Relaxed crystal structures

CuMn2F6 (P-1), relaxed in r2SCAN+U:
{"group": "P-1", "cell": {"a": 7.954, "b": 3.427, "c": 4.061, "alpha": 88.78, "beta": 105.3, "gamma": 80.93}, "sites": [["Cu", "1a", 0, 0, 0], ["Mn", "2i", 0.3407, 0.3085, 0.6511], ["F", "2i", 0.1234, 0.3649, 0.846], ["F", "2i", 0.204, 0.8617, 0.3875], ["F", "2i", 0.5275, 0.7387, 0.7731]]}

Cu2Mn3F10 (P-1), relaxed in r2SCAN+U:
{"group": "P-1", "cell": {"a": 5.08, "b": 8.623, "c": 4.486, "alpha": 86.12, "beta": 88.17, "gamma": 69.27}, "sites": [["Cu", "2i", 0.909, 0.2075, 0], ["Mn", "1f", 0.5, 0, 0.5], ["Mn", "2i", 0.3091, 0.3968, 0.4792], ["F", "2i", 0.1681, 0.0248, 0.223], ["F", "2i", 0.9517, 0.4168, 0.2585], ["F", "2i", 0.3555, 0.6142, 0.2436], ["F", "2i", 0.5958, 0.1988, 0.259], ["F", "2i", 0.777, 0.7988, 0.2667]]}

Cu2Mn3F10 (P-1), relaxed in r2SCAN+U:
{"group": "P-1", "cell": {"a": 5.407, "b": 8.102, "c": 4.736, "alpha": 87.45, "beta": 89.02, "gamma": 66.52}, "sites": [["Cu", "2i", 0.7982, 0.3872, -0.0038], ["Mn", "1b", 0, 0, 0.5], ["Mn", "2i", 0.3688, 0.231, 0.4997], ["F", "2i", 0.6618, 0.0035, 0.2949], ["F", "2i", 0.0477, 0.2156, 0.2563], ["F", "2i", 0.2905, 0.7953, 0.2757], ["F", "2i", 0.4737, 0.4072, 0.2165], ["F", "2i", 0.9123, 0.6023, 0.2307]]}

Cu2Mn3F10 (P-1), relaxed in r2SCAN+U:
{"group": "P-1", "cell": {"a": 12.232, "b": 3.327, "c": 4.669, "alpha": 87.37, "beta": 96.84, "gamma": 85.2}, "sites": [["Cu", "2i", 0.1952, 0.3896, 0.5474], ["Mn", "1a", 0, 0, 0], ["Mn", "2i", 0.3916, 0.781, 0.0933], ["F", "2i", 0.0847, 0.4597, 0.2133], ["F", "2i", 0.1135, 0.9909, 0.7089], ["F", "2i", 0.3044, 0.3195, 0.8818], ["F", "2i", 0.2792, 0.7816, 0.3857], ["F", "2i", 0.4937, 0.2402, 0.2276]]}

CuMn2F6 (P-1), relaxed in r2SCAN+U:
{"group": "P-1", "cell": {"a": 15.138, "b": 3.345, "c": 4.529, "alpha": 88.16, "beta": 101.75, "gamma": 92.7}, "sites": [["Cu", "2i", 0.1624, 0.4783, 0.5929], ["Mn", "1a", 0, 0, 0], ["Mn", "2i", 0.326, 0.9601, 0.1846], ["Mn", "1e", 0.5, 0.5, 0], ["F", "2i", 0.0701, 0.5042, 0.232], ["F", "2i", 0.0946, 0.0436, 0.7334], ["F", "2i", 0.253, 0.4522, 0.9561], ["F", "2i", 0.2317, 0.9081, 0.4513], ["F", "2i", 0.4119, 0.471, 0.3271], ["F", "2i", 0.4136, 0.9862, 0.8597]]}

MnF3 (P21/c), relaxed in r2SCAN+U:
{"group": "P2_1/c", "cell": {"a": 7.307, "b": 5.143, "c": 5.421, "beta": 94.33}, "sites": [["Mn", "2a", 0, 0, 0], ["Mn", "2b", 0.5, 0, 0], ["F", "4e", 0.0545, 0.787, 0.3212], ["F", "4e", 0.4404, 0.6796, 0.214], ["F", "4e", 0.2509, 0.1129, 0.0103]]}
